Relaxed structures from a DFT study of Cu-Al divacancy in Cu2Al3 (P-3m1)

They can include metastable forms and reference structures, such as a clean host or a free molecule. Learned potentials proposed many of the starting structures, and made any amorphous part.

A periodic cell (Al80Cu53), relaxed in r2SCAN:
133
Lattice="6.1526 -10.6565 0 -6.1526 -10.6565 0 0 0 -14.975" pbc="T T T"
Al 0.009 -14.208 -14.958
Al 4.089 -14.202 -14.96
Al -2.047 -10.659 -14.967
Al 2.054 -10.666 -14.958
Al -4.101 -7.103 -14.961
Al 0.001 -7.102 -14.971
Al 4.104 -7.106 -14.959
Al 2.049 -3.556 -14.971
Al -0.002 -0.003 -14.961
Cu 0 -16.58 -14.172
Cu -2.056 -13.03 -14.185
Cu -4.102 -9.473 -14.18
Cu 0.002 -9.467 -14.185
Cu 4.104 -9.473 -14.172
Cu -2.052 -5.918 -14.183
Cu 2.054 -5.923 -14.165
Cu -0.004 -2.369 -14.183
Cu 2.047 -13.023 -14.124
Al -0.002 -18.945 -13.209
Al -2.047 -15.387 -13.197
Al 2.047 -15.374 -13.202
Al -4.099 -11.85 -13.217
Al 0.004 -11.843 -13.2
Al 4.083 -11.848 -13.202
Al -2.042 -8.287 -13.217
Al 2.047 -8.295 -13.197
Al -0.003 -4.735 -13.215
Al 0.004 -16.562 -11.715
Al -2.025 -13.009 -11.727
Al -4.085 -9.482 -11.718
Al -0.001 -9.504 -11.727
Al 4.09 -9.484 -11.715
Al -2.07 -5.919 -11.727
Al 2.055 -5.924 -11.706
Al -0.012 -2.353 -11.727
Al 2.009 -13.001 -11.576
Cu 0.007 -18.95 -10.775
Cu 2.026 -15.398 -10.75
Cu -4.101 -11.838 -10.77
Cu 4.093 -11.817 -10.75
Cu -2.054 -8.292 -10.77
Cu -0.04 -4.714 -10.768
Cu -2.007 -15.371 -10.738
Cu -0.041 -11.818 -10.731
Cu 2.054 -8.338 -10.738
Al -2.046 -17.765 -9.971
Al 2.049 -17.761 -9.965
Al 4.005 -14.154 -9.964
Al 6.151 -10.656 -9.965
Al 0.004 -7.089 -10.012
Al 2.039 -3.564 -10.012
Al -2.026 -10.672 -9.891
Al 0.157 -14.028 -9.709
Al 1.973 -10.884 -9.709
Cu -2.069 -13.056 -9.256
Cu 0.018 -9.442 -9.256
Cu 0.007 -16.525 -9.2
Cu -4.099 -9.475 -9.187
Cu 4.059 -9.505 -9.2
Cu -2.055 -5.893 -9.195
Cu 2.061 -5.927 -9.182
Cu -0.027 -2.379 -9.195
Al -0.011 -18.939 -8.246
Al -2.045 -15.359 -8.228
Al 2.071 -15.319 -8.224
Al -4.073 -11.866 -8.237
Al 4.048 -11.896 -8.224
Al -2.015 -8.302 -8.237
Al 2.024 -8.312 -8.228
Al 0.005 -4.74 -8.24
Al 1.86 -12.915 -6.951
Al -1.896 -12.942 -6.814
Al 0.005 -9.649 -6.814
Al 0.015 -16.576 -6.745
Al -4.1 -9.474 -6.747
Al 4.108 -9.487 -6.745
Al -2.056 -5.929 -6.745
Al 2.066 -5.93 -6.742
Al 0.004 -2.36 -6.745
Cu 0.001 -18.947 -5.785
Cu -2.039 -15.384 -5.782
Cu 2.059 -15.384 -5.778
Cu 4.097 -11.853 -5.778
Cu -4.09 -11.845 -5.785
Cu -2.041 -8.297 -5.785
Cu 2.049 -8.304 -5.782
Cu 0.004 -4.74 -5.793
Cu 0.014 -11.849 -5.691
Al -4.087 -14.207 -5.033
Al 0.01 -14.206 -5.02
Al 4.098 -14.208 -5.029
Al -2.035 -10.667 -5.028
Al 2.053 -10.668 -5.02
Al -4.096 -7.104 -4.991
Al 0.006 -7.119 -5.033
Al 4.1 -7.104 -4.994
Al 0.002 -0.006 -4.991
Cu 0.001 -16.58 -4.197
Cu -2.049 -13.033 -4.212
Cu 2.063 -13.032 -4.237
Cu -4.092 -9.479 -4.206
Cu 0.008 -9.47 -4.212
Cu 4.104 -9.473 -4.197
Cu -2.043 -5.923 -4.205
Cu 2.049 -5.92 -4.192
Cu 0.006 -2.375 -4.205
Al -0.001 -4.737 -3.252
Al 0.003 -18.948 -3.239
Al -2.048 -15.391 -3.241
Al 2.055 -15.385 -3.248
Al -4.092 -11.851 -3.248
Al 0.012 -11.848 -3.221
Al 4.097 -11.85 -3.248
Al -2.037 -8.293 -3.248
Al 2.05 -8.292 -3.241
Al -2.05 -13.028 -1.751
Al 0.003 -9.473 -1.751
Al -2.053 -5.923 -1.752
Al 0.001 -2.366 -1.752
Al 0.003 -16.577 -1.741
Al 2.059 -13.03 -1.743
Al -4.096 -9.477 -1.749
Al 4.103 -9.477 -1.741
Al 2.052 -5.922 -1.74
Cu 0.006 -18.949 -0.783
Cu -2.047 -15.394 -0.777
Cu 2.053 -15.398 -0.789
Cu -4.101 -11.841 -0.789
Cu 0.003 -11.843 -0.783
Cu 4.107 -11.841 -0.789
Cu -2.051 -8.29 -0.789
Cu 2.053 -8.292 -0.777
Cu -0.007 -4.733 -0.788

A periodic cell (Al80Cu53), relaxed in r2SCAN:
133
Lattice="6.1526 -10.6565 0 -6.1526 -10.6565 0 0 0 -14.975" pbc="T T T"
Al 2.039 -17.752 -14.962
Al 0.01 -14.203 -14.963
Al 4.092 -14.201 -14.96
Al -2.049 -10.671 -14.962
Al 2.053 -10.668 -14.96
Al 4.097 -7.102 -14.973
Al 2.05 -3.557 -14.973
Al 6.147 -10.659 -14.938
Cu -0.018 -16.563 -14.154
Cu -2.048 -13.047 -14.154
Cu -4.104 -9.474 -14.182
Cu -0.003 -9.474 -14.188
Cu 4.102 -9.466 -14.176
Cu -2.054 -5.922 -14.188
Cu 2.035 -5.929 -14.167
Cu 0.006 -2.37 -14.176
Cu 2.047 -13.027 -14.12
Al 0.001 -18.901 -13.204
Al 2.043 -15.388 -13.208
Al -4.064 -11.861 -13.204
Al 4.078 -11.854 -13.206
Al 0 -11.849 -13.208
Al -2.053 -8.289 -13.223
Al 2.041 -8.299 -13.211
Al -0.013 -4.739 -13.211
Al -2.094 -15.418 -13.139
Al -0.069 -16.427 -11.669
Al -1.956 -13.159 -11.669
Al -4.113 -9.479 -11.721
Al -0.007 -9.489 -11.728
Al 4.109 -9.471 -11.729
Al -2.068 -5.917 -11.728
Al 2.049 -5.921 -11.704
Al 0.006 -2.362 -11.729
Al 1.991 -13.059 -11.55
Cu -0.02 -18.911 -10.768
Cu 2.053 -15.415 -10.764
Cu -4.082 -11.874 -10.767
Cu -0.019 -11.827 -10.764
Cu 4.123 -11.829 -10.772
Cu -2.062 -8.294 -10.783
Cu 2.058 -8.322 -10.75
Cu -0.025 -4.713 -10.75
Al -2.061 -17.639 -10.051
Al -4.001 -14.278 -10.05
Al 2.05 -17.759 -9.984
Cu -0.002 -14.208 -9.986
Al -2.05 -10.657 -9.983
Al -6.138 -10.648 -9.974
Al -0.014 -7.113 -9.993
Al 4.001 -14.14 -9.918
Al 2.06 -10.779 -9.917
Cu 0.018 -16.59 -9.204
Cu -2.054 -13.003 -9.204
Cu -4.091 -9.465 -9.184
Cu 0.019 -9.506 -9.2
Cu 4.094 -9.44 -9.218
Cu -2.07 -5.887 -9.2
Cu 2.03 -5.933 -9.195
Cu 0.025 -2.391 -9.217
Al -1.991 -15.358 -8.418
Al 1.957 -15.259 -8.298
Al 0.068 -11.988 -8.298
Al 4.103 -11.84 -8.263
Al 0.006 -18.928 -8.24
Al -4.084 -11.843 -8.24
Al -2.039 -8.281 -8.247
Al 2.044 -8.29 -8.239
Al -0.005 -4.741 -8.239
Al 0 -16.568 -6.76
Al -2.044 -13.029 -6.759
Al 2.094 -13 -6.827
Al -0.001 -9.516 -6.763
Al 4.111 -9.462 -6.757
Al -2.089 -5.899 -6.763
Al 2.075 -5.906 -6.761
Al 0.013 -2.365 -6.756
Al -4.1 -9.471 -6.745
Cu 0.003 -18.943 -5.78
Cu -2.047 -15.39 -5.847
Cu 2.048 -15.37 -5.814
Cu 0.018 -11.854 -5.813
Cu -4.098 -11.838 -5.779
Cu 4.117 -11.832 -5.8
Cu -2.048 -8.287 -5.786
Cu 2.05 -8.294 -5.792
Cu -0.005 -4.733 -5.792
Al -2.053 -17.748 -5.007
Al 2.049 -17.746 -5.006
Al -4.092 -14.216 -5.007
Al -0.01 -14.214 -5.004
Al 4.103 -14.204 -4.995
Al -6.149 -10.654 -4.991
Al -2.039 -10.665 -5.006
Al 2.055 -10.658 -4.995
Al 0.006 -7.101 -5.03
Cu -0.002 -16.58 -4.195
Cu -2.055 -13.024 -4.195
Cu 2.045 -13.028 -4.227
Cu -4.094 -9.468 -4.203
Cu 0 -9.466 -4.211
Cu 4.106 -9.465 -4.204
Cu -2.045 -5.923 -4.211
Cu 2.049 -5.921 -4.195
Cu 0.008 -2.368 -4.204
Al 2.048 -15.391 -3.257
Al 0 -11.843 -3.256
Al 4.098 -11.843 -3.252
Al 0.001 -18.939 -3.238
Al -2.048 -15.391 -3.249
Al -4.096 -11.842 -3.237
Al -2.046 -8.286 -3.245
Al 2.049 -8.286 -3.247
Al 0.001 -4.739 -3.247
Al -0.001 -9.477 -1.755
Al -2.056 -5.918 -1.755
Al 0 -16.573 -1.736
Al -2.048 -13.026 -1.736
Al 2.048 -13.026 -1.743
Al -4.106 -9.475 -1.748
Al 4.104 -9.474 -1.746
Al 2.055 -5.918 -1.741
Al -0.001 -2.365 -1.746
Cu 0 -18.951 -0.782
Cu -2.045 -15.389 -0.765
Cu 2.055 -15.392 -0.798
Cu -4.107 -11.837 -0.781
Cu 0.002 -11.837 -0.798
Cu 4.103 -11.839 -0.798
Cu -2.058 -8.292 -0.79
Cu 2.047 -8.295 -0.788
Cu -0.008 -4.736 -0.788
Al -0.004 -7.106 -0.002

A periodic cell (Al80Cu53), relaxed in r2SCAN:
133
Lattice="6.1526 -10.6565 0 -6.1526 -10.6565 0 0 0 -14.975" pbc="T T T"
Al 0.017 -14.207 -14.97
Al 2.054 -10.671 -14.964
Cu -0.004 -16.579 -14.182
Cu -2.051 -13.033 -14.204
Cu -4.102 -9.463 -14.203
Cu 0.006 -9.465 -14.192
Cu 4.102 -9.465 -14.184
Cu -2.052 -5.918 -14.175
Cu 2.053 -5.925 -14.179
Cu -0.007 -2.369 -14.187
Cu 2.048 -13.023 -14.125
Al 0.002 -18.942 -13.221
Al -2.049 -15.393 -13.214
Al 2.046 -15.391 -13.216
Al -4.104 -11.842 -13.241
Al -0.005 -11.838 -13.212
Al 4.095 -11.837 -13.211
Al -2.05 -8.282 -13.229
Al 2.051 -8.289 -13.208
Al -0.006 -4.733 -13.224
Al 0.012 -16.582 -11.728
Al -2.055 -13.01 -11.742
Al -4.095 -9.474 -11.732
Al -0.019 -9.479 -11.736
Al 4.116 -9.475 -11.73
Al -2.074 -5.919 -11.712
Al 2.044 -5.912 -11.725
Al -0.008 -2.35 -11.719
Al 2.031 -13.019 -11.612
Cu 0.018 -18.957 -10.768
Cu -2.036 -15.376 -10.752
Cu -4.094 -11.828 -10.802
Cu 4.113 -11.81 -10.752
Cu -2.055 -8.302 -10.785
Cu -0.029 -4.713 -10.781
Cu 2.032 -15.42 -10.734
Cu -0.045 -11.821 -10.741
Cu 2.046 -8.31 -10.745
Al -2.032 -17.767 -9.997
Al 0.076 -14.155 -9.979
Al 3.986 -14.148 -10.008
Al 2.021 -10.745 -9.981
Al -0.017 -7.086 -9.997
Al 2.036 -3.543 -9.986
Al -2.053 -10.657 -9.946
Al -4.085 -7.096 -9.934
Al -0.001 -0.023 -9.924
Cu 0.026 -16.553 -9.206
Cu -2.021 -13.034 -9.214
Cu -4.103 -9.469 -9.187
Cu 0.007 -9.476 -9.215
Cu 4.082 -9.5 -9.205
Cu -2.071 -5.861 -9.176
Cu 2.086 -5.937 -9.194
Cu -0.064 -2.396 -9.177
Al -4.098 -11.862 -8.25
Al 0.069 -4.804 -8.253
Al -0.016 -18.945 -8.235
Al -2.016 -15.4 -8.223
Al 3.628 -11.927 -8.198
Al -2.03 -8.251 -8.235
Al 2.053 -8.303 -8.223
Al 0.476 -12.128 -8.148
Al 1.855 -14.866 -8.035
Cu -1.976 -3.565 -7.494
Al 0.136 -16.575 -6.754
Al -1.972 -12.986 -6.773
Al -0.005 -9.557 -6.767
Al 4.121 -9.554 -6.744
Al -4.09 -9.476 -6.746
Al -2.249 -5.912 -6.71
Al 2.072 -5.913 -6.723
Al 0.05 -2.297 -6.726
Cu 0.015 -18.948 -5.778
Cu -1.974 -15.367 -5.769
Cu 4.12 -11.902 -5.771
Cu -4.058 -11.839 -5.787
Cu -2.06 -8.29 -5.772
Cu 2.059 -8.306 -5.783
Cu -0.042 -4.716 -5.798
Cu 0.002 -11.854 -5.731
Al 0.295 -14.268 -5.334
Al 2.074 -10.698 -5.078
Al -2.049 -17.756 -5.004
Al 2.042 -17.668 -4.985
Al 3.956 -14.261 -5.006
Al -4.092 -14.222 -5.02
Al -2.035 -10.663 -4.962
Al 0.005 -7.097 -5.048
Al -0.002 -0.018 -4.978
Cu -1.994 -13.063 -4.256
Cu -0.025 -16.557 -4.223
Cu 2.046 -12.982 -4.198
Cu 0.022 -9.468 -4.221
Cu 4.103 -9.457 -4.198
Cu -4.099 -9.448 -4.225
Cu -2.036 -5.941 -4.196
Cu 2.057 -5.935 -4.179
Cu -0.016 -2.398 -4.206
Al 2.027 -15.361 -3.375
Al -4.095 -11.858 -3.267
Al 4.083 -11.844 -3.259
Al -0.009 -4.745 -3.262
Al -0.006 -18.931 -3.245
Al -2.037 -15.392 -3.249
Al 0.034 -11.856 -3.245
Al -2.034 -8.285 -3.245
Al 2.055 -8.302 -3.246
Al 0.005 -16.566 -1.764
Al -2.034 -13.025 -1.783
Al -4.098 -9.476 -1.77
Al 0.001 -9.483 -1.762
Al 4.106 -9.476 -1.752
Al -2.064 -5.919 -1.757
Al -0.001 -2.368 -1.763
Al 2.052 -13.022 -1.743
Al 2.054 -5.918 -1.749
Cu 0.009 -18.946 -0.79
Cu -2.049 -15.385 -0.782
Cu 2.049 -15.393 -0.84
Cu -4.092 -11.842 -0.813
Cu -0.006 -11.835 -0.786
Cu 4.113 -11.836 -0.791
Cu -2.053 -8.297 -0.795
Cu 2.049 -8.294 -0.775
Cu -0.006 -4.733 -0.797
Al -2.047 -17.758 -0.007
Al 2.054 -17.744 -0.011
Al 4.084 -14.207 -0.001
Al -2.048 -10.659 0
Al -0.007 -7.098 -0.007
Al 2.045 -3.553 -0.01
Al 0.002 -0.004 -0.002

A periodic cell (Al80Cu53), relaxed in r2SCAN:
133
Lattice="6.1526 -10.6565 0 -6.1526 -10.6565 0 0 0 -14.975" pbc="T T T"
Al -2.044 -17.758 -14.962
Al 2.058 -17.746 -14.971
Al 0.021 -14.211 -14.968
Al 4.081 -14.205 -14.968
Al -2.047 -10.662 -14.968
Al 2.058 -10.67 -14.965
Al -0.006 -7.096 -14.972
Al 2.045 -3.554 -14.973
Al 0.004 -0.007 -14.967
Cu 0 -16.579 -14.169
Cu -2.05 -13.036 -14.203
Cu -4.101 -9.464 -14.199
Cu 0.006 -9.464 -14.196
Cu 4.106 -9.463 -14.179
Cu -2.055 -5.912 -14.167
Cu 2.056 -5.925 -14.163
Cu -0.011 -2.37 -14.185
Cu 2.047 -13.021 -14.122
Al 0.003 -18.94 -13.207
Al -2.045 -15.388 -13.194
Al 2.043 -15.373 -13.201
Al -4.097 -11.848 -13.236
Al 0.001 -11.84 -13.207
Al 4.08 -11.837 -13.21
Al -2.04 -8.282 -13.222
Al 2.046 -8.294 -13.189
Al -0.006 -4.733 -13.218
Al 0.009 -16.558 -11.716
Al -2.025 -13.008 -11.739
Al -4.079 -9.481 -11.733
Al -0.005 -9.503 -11.735
Al 4.094 -9.473 -11.728
Al -2.08 -5.914 -11.707
Al 2.05 -5.914 -11.709
Al -0.016 -2.344 -11.724
Al 1.999 -12.993 -11.579
Cu 0.015 -18.95 -10.768
Cu -4.091 -11.832 -10.796
Cu 4.075 -11.788 -10.771
Cu -2.056 -8.299 -10.779
Cu -0.039 -4.706 -10.778
Cu -2.005 -15.367 -10.732
Cu 2.007 -15.394 -10.724
Cu -0.051 -11.812 -10.744
Cu 2.048 -8.337 -10.723
Al -2.042 -17.76 -9.991
Al 3.984 -14.131 -10.003
Al -4.094 -7.093 -9.959
Al -0.014 -7.075 -10.014
Al 2.038 -3.557 -10.018
Al 0.003 -0.009 -9.983
Al -2.026 -10.668 -9.904
Al 0.194 -13.987 -9.647
Al 1.93 -10.975 -9.577
Cu -2.064 -13.057 -9.264
Cu 0.015 -9.428 -9.266
Cu -0.002 -16.525 -9.208
Cu -4.099 -9.466 -9.194
Cu 4.051 -9.485 -9.221
Cu -2.073 -5.866 -9.166
Cu 2.074 -5.936 -9.187
Cu -0.016 -2.388 -9.186
Al 4.117 -11.8 -8.26
Al 0.054 -4.777 -8.252
Al -0.019 -18.948 -8.245
Al -2.045 -15.363 -8.224
Al -4.069 -11.863 -8.25
Al -2.007 -8.28 -8.236
Al 2.024 -8.306 -8.221
Al 1.983 -15.355 -8.092
Cu 4.079 -14.175 -7.455
Al 1.796 -12.774 -7.17
Al -1.887 -12.94 -6.82
Al 0.008 -9.677 -6.819
Al -4.093 -9.474 -6.755
Al 0.014 -16.607 -6.735
Al 4.103 -9.502 -6.732
Al -2.104 -5.955 -6.697
Al 2.067 -5.922 -6.726
Al 0.082 -2.336 -6.722
Cu 0.01 -18.959 -5.774
Cu -2.009 -15.37 -5.769
Cu 4.084 -11.924 -5.806
Cu -4.056 -11.836 -5.785
Cu -2.051 -8.311 -5.769
Cu 2.048 -8.306 -5.779
Cu -0.019 -4.723 -5.792
Cu 0.037 -11.885 -5.678
Al 0.188 -14.292 -5.187
Al 2.048 -17.653 -5.052
Al 3.995 -14.28 -4.956
Al -4.084 -14.214 -5.016
Al -2.015 -10.679 -5.003
Al 2.077 -10.671 -5.019
Al 0.01 -7.111 -5.035
Al 4.097 -7.105 -4.973
Al -0.008 -0.028 -4.991
Cu -1.993 -13.068 -4.25
Cu -0.015 -16.585 -4.199
Cu 2.051 -13.003 -4.218
Cu -4.09 -9.454 -4.236
Cu 0.023 -9.469 -4.221
Cu 4.114 -9.459 -4.182
Cu -2.036 -5.958 -4.182
Cu 2.058 -5.93 -4.174
Cu -0.01 -2.399 -4.2
Al 2.038 -15.389 -3.364
Al -4.085 -11.86 -3.266
Al 4.096 -11.844 -3.261
Al 0.002 -4.753 -3.252
Al 0.009 -18.942 -3.233
Al -2.036 -15.397 -3.235
Al 0.028 -11.854 -3.219
Al -2.033 -8.297 -3.242
Al 2.056 -8.293 -3.232
Al -2.038 -13.031 -1.774
Al -4.092 -9.48 -1.77
Al 0.004 -9.477 -1.759
Al 0.004 -2.368 -1.759
Al 0.007 -16.576 -1.744
Al 2.062 -13.031 -1.743
Al 4.11 -9.475 -1.74
Al -2.059 -5.928 -1.747
Al 2.058 -5.919 -1.734
Cu 0.014 -18.952 -0.776
Cu -2.046 -15.388 -0.768
Cu 2.054 -15.395 -0.836
Cu -4.091 -11.843 -0.809
Cu 0 -11.839 -0.781
Cu 4.114 -11.84 -0.794
Cu -2.051 -8.301 -0.789
Cu 2.052 -8.293 -0.763
Cu -0.007 -4.732 -0.789

A periodic cell (Al80Cu53), relaxed in r2SCAN:
133
Lattice="6.1526 -10.6565 0 -6.1526 -10.6565 0 0 0 -14.975" pbc="T T T"
Al -2.044 -17.753 -14.96
Al 2.04 -17.748 -14.961
Al 0.008 -14.213 -14.954
Al 4.086 -14.204 -14.961
Al -2.046 -10.656 -14.969
Al 2.048 -10.665 -14.96
Al 2.053 -3.556 -14.969
Al 6.148 -10.653 -14.943
Cu -2.046 -13.027 -14.178
Cu -4.103 -9.47 -14.187
Cu -0.001 -9.46 -14.178
Cu 4.098 -9.47 -14.179
Cu -2.049 -5.92 -14.195
Cu 2.04 -5.924 -14.178
Cu -0.002 -2.367 -14.187
Cu -0.004 -16.57 -14.122
Cu 2.044 -13.023 -14.122
Al -0.004 -18.908 -13.203
Al -2.051 -15.405 -13.207
Al 2.039 -15.385 -13.206
Al -4.083 -11.851 -13.216
Al 4.068 -11.854 -13.203
Al 0.011 -11.833 -13.207
Al -2.056 -8.278 -13.215
Al 2.05 -8.287 -13.203
Al -0.011 -4.736 -13.215
Al -1.994 -13.057 -11.712
Al -4.109 -9.47 -11.73
Al -0.013 -9.461 -11.719
Al 4.107 -9.475 -11.728
Al -2.074 -5.907 -11.738
Al 2.035 -5.914 -11.719
Al -0.005 -2.362 -11.73
Al -0.003 -16.493 -11.544
Al 1.978 -13.063 -11.544
Cu 0.001 -18.953 -10.77
Cu -2.096 -15.388 -10.768
Cu 2.084 -15.411 -10.771
Cu -4.091 -11.846 -10.783
Cu -0.026 -11.803 -10.768
Cu 4.11 -11.836 -10.77
Cu -2.098 -8.259 -10.762
Cu -0.048 -4.71 -10.762
Cu 2.073 -8.3 -10.741
Cu 0.037 -14.229 -9.966
Al -6.145 -10.66 -9.982
Al -2.053 -10.648 -9.982
Al -0.008 -7.099 -10.008
Al 2.043 -3.553 -9.982
Al -1.959 -17.709 -9.938
Al 1.94 -17.696 -9.908
Al 3.991 -14.144 -9.908
Al 2.052 -10.761 -9.938
Cu -2.034 -13.034 -9.22
Cu 0.019 -9.493 -9.202
Cu 4.09 -9.465 -9.202
Cu -4.103 -9.449 -9.197
Cu -2.096 -5.893 -9.214
Cu 2.079 -5.926 -9.202
Cu -0.02 -2.377 -9.197
Al -0.009 -18.915 -8.254
Al -1.838 -15.389 -8.315
Al 1.809 -15.252 -8.35
Al 0.103 -12.025 -8.315
Al -4.087 -11.848 -8.252
Al 4.071 -11.847 -8.254
Al -2.042 -8.275 -8.249
Al 2.047 -8.286 -8.239
Al -0.007 -4.749 -8.249
Al 0.026 -16.62 -6.81
Al -2.043 -13.029 -6.766
Al 2.101 -13.024 -6.811
Al -0.003 -9.519 -6.767
Al -2.103 -5.89 -6.777
Al 2.09 -5.893 -6.767
Al 0.006 -2.365 -6.75
Al -4.101 -9.478 -6.75
Al 4.111 -9.477 -6.745
Cu 0.005 -18.955 -5.784
Cu -2.025 -15.399 -5.825
Cu 2.038 -15.384 -5.839
Cu 0.019 -11.859 -5.825
Cu -4.093 -11.845 -5.786
Cu 4.113 -11.839 -5.784
Cu -2.052 -8.285 -5.796
Cu 2.053 -8.289 -5.794
Cu -0.003 -4.736 -5.796
Al -2.049 -17.761 -4.994
Al 2.053 -17.752 -4.998
Al -4.088 -14.22 -5.012
Al 0.003 -14.21 -4.995
Al 4.095 -14.214 -4.998
Al -6.146 -10.659 -4.992
Al -2.034 -10.662 -5.012
Al 2.052 -10.657 -4.994
Al 0.002 -7.105 -5.043
Cu -0.001 -16.578 -4.218
Cu -2.053 -13.023 -4.205
Cu 2.052 -13.022 -4.218
Cu -4.094 -9.473 -4.205
Cu 0.003 -9.466 -4.205
Cu 4.106 -9.474 -4.196
Cu -2.042 -5.925 -4.218
Cu 2.047 -5.926 -4.204
Cu 0.005 -2.373 -4.205
Al -2.047 -15.393 -3.257
Al 2.049 -15.391 -3.265
Al 0.003 -11.843 -3.257
Al -2.044 -8.285 -3.251
Al 0.001 -4.743 -3.251
Al 0.002 -18.939 -3.24
Al -4.096 -11.843 -3.241
Al 4.098 -11.844 -3.24
Al 2.05 -8.287 -3.245
Al -4.103 -9.472 -1.75
Al -2.057 -5.916 -1.759
Al 0 -2.366 -1.75
Al 0.001 -16.572 -1.739
Al -2.048 -13.026 -1.748
Al 2.048 -13.027 -1.739
Al -0.001 -9.476 -1.748
Al 4.105 -9.474 -1.743
Al 2.054 -5.917 -1.748
Cu 0.002 -18.948 -0.786
Cu -2.048 -15.388 -0.794
Cu 2.052 -15.393 -0.804
Cu -4.105 -11.838 -0.785
Cu -0.002 -11.844 -0.794
Cu 4.106 -11.84 -0.786
Cu -2.058 -8.284 -0.792
Cu 2.054 -8.289 -0.782
Cu -0.007 -4.731 -0.792
Al -0.002 -7.103 -0.009

A periodic cell (Al80Cu53), relaxed in r2SCAN:
133
Lattice="6.1526 -10.6565 0 -6.1526 -10.6565 0 0 0 -14.975" pbc="T T T"
Al 4.087 -14.21 -14.97
Al -2.047 -10.661 -14.971
Al 2.055 -10.67 -14.97
Al -0.005 -7.101 -14.967
Cu 0 -16.575 -14.184
Cu -2.042 -13.033 -14.205
Cu -4.102 -9.465 -14.201
Cu 0.007 -9.468 -14.189
Cu 4.104 -9.462 -14.193
Cu -2.049 -5.919 -14.164
Cu 2.055 -5.928 -14.173
Cu 0.001 -2.376 -14.185
Cu 2.054 -13.022 -14.126
Al -0.007 -18.941 -13.22
Al -2.046 -15.394 -13.215
Al 2.049 -15.378 -13.216
Al -4.1 -11.847 -13.239
Al 0.012 -11.842 -13.218
Al 4.1 -11.839 -13.21
Al -2.045 -8.288 -13.222
Al 2.061 -8.295 -13.195
Al 0.002 -4.733 -13.213
Al 0.017 -16.576 -11.732
Al -2.039 -13.013 -11.744
Al -4.114 -9.481 -11.736
Al 0.014 -9.483 -11.73
Al 4.107 -9.503 -11.737
Al -2.062 -5.909 -11.706
Al 2.046 -5.919 -11.716
Al -0.018 -2.348 -11.714
Al 2.064 -12.989 -11.588
Cu 0.012 -18.955 -10.771
Cu -2.02 -15.37 -10.761
Cu -4.089 -11.832 -10.803
Cu -0.003 -11.81 -10.768
Cu 4.13 -11.803 -10.751
Cu -2.055 -8.299 -10.789
Cu -0.026 -4.725 -10.773
Cu 2.042 -15.409 -10.749
Cu 2.047 -8.341 -10.732
Al -2.045 -17.759 -10.027
Al 3.986 -14.107 -9.968
Al -2.053 -10.65 -9.999
Al -4.091 -7.101 -9.962
Al -0.011 -7.099 -9.974
Al 2.039 -3.551 -10.001
Al 0.098 -14.142 -9.947
Al 6.133 -10.687 -9.903
Al 2.12 -10.919 -9.656
Cu 4.082 -9.463 -9.261
Cu 0.007 -16.558 -9.204
Cu -2.038 -13.038 -9.206
Cu -4.103 -9.47 -9.196
Cu 0.033 -9.486 -9.214
Cu -2.069 -5.866 -9.174
Cu 2.072 -5.941 -9.192
Cu -0.044 -2.412 -9.201
Al -4.124 -11.856 -8.259
Al 0.058 -4.762 -8.253
Al -0.047 -18.973 -8.237
Al -2.041 -15.406 -8.236
Al -0.007 -11.85 -8.242
Al -2.039 -8.261 -8.249
Al 2.087 -8.316 -8.226
Al 1.985 -15.282 -8.145
Cu -2.015 -3.505 -7.478
Al 2.115 -12.809 -6.948
Al -2.048 -13.021 -6.755
Al 4.099 -9.672 -6.808
Al -4.094 -9.47 -6.757
Al 0.015 -2.267 -6.75
Al 0.058 -16.6 -6.747
Al -0.006 -9.473 -6.744
Al -2.124 -5.933 -6.703
Al 2.049 -5.923 -6.731
Cu 0.009 -18.958 -5.776
Cu -2.009 -15.381 -5.782
Cu 0.003 -11.859 -5.768
Cu 4.103 -11.925 -5.75
Cu -4.073 -11.829 -5.787
Cu -2.063 -8.287 -5.772
Cu 2.062 -8.302 -5.782
Cu -0.028 -4.716 -5.79
Al 0.191 -14.283 -5.198
Al 2.043 -17.651 -5.042
Al 3.996 -14.275 -4.967
Al -2.039 -10.661 -4.968
Al 2.081 -10.664 -5.015
Al 6.129 -10.68 -5.019
Al 0.012 -7.095 -5.002
Al 4.104 -7.117 -5.026
Al 2.046 -3.557 -5.016
Cu -0.018 -16.577 -4.215
Cu -1.996 -13.061 -4.245
Cu 2.042 -13.001 -4.218
Cu 0.016 -9.47 -4.205
Cu -4.108 -9.448 -4.236
Cu 4.107 -9.449 -4.202
Cu -2.04 -5.951 -4.181
Cu 2.069 -5.929 -4.182
Cu -0.017 -2.398 -4.199
Al 2.034 -15.385 -3.363
Al -4.101 -11.857 -3.265
Al -0.006 -18.938 -3.245
Al -2.036 -15.399 -3.248
Al 0.021 -11.851 -3.246
Al 4.097 -11.835 -3.245
Al -2.045 -8.292 -3.237
Al 2.062 -8.287 -3.236
Al 0.004 -4.749 -3.247
Al 0.008 -16.575 -1.759
Al -2.039 -13.026 -1.778
Al -4.102 -9.478 -1.771
Al 0.003 -9.478 -1.753
Al 4.109 -9.469 -1.752
Al 0.002 -2.372 -1.756
Al 2.05 -13.028 -1.748
Al -2.057 -5.923 -1.742
Al 2.06 -5.918 -1.741
Cu 0.012 -18.948 -0.788
Cu -2.041 -15.383 -0.784
Cu 2.051 -15.393 -0.842
Cu -4.091 -11.842 -0.811
Cu -0.004 -11.837 -0.793
Cu 4.107 -11.84 -0.793
Cu -2.053 -8.301 -0.788
Cu 2.051 -8.292 -0.769
Cu 0 -4.736 -0.784
Al -2.044 -17.756 -0.006
Al 2.057 -17.745 0.001
Al 0.024 -14.206 0.001
Al 2.052 -3.555 -0.005
Al 0.002 -0.007 -0.002
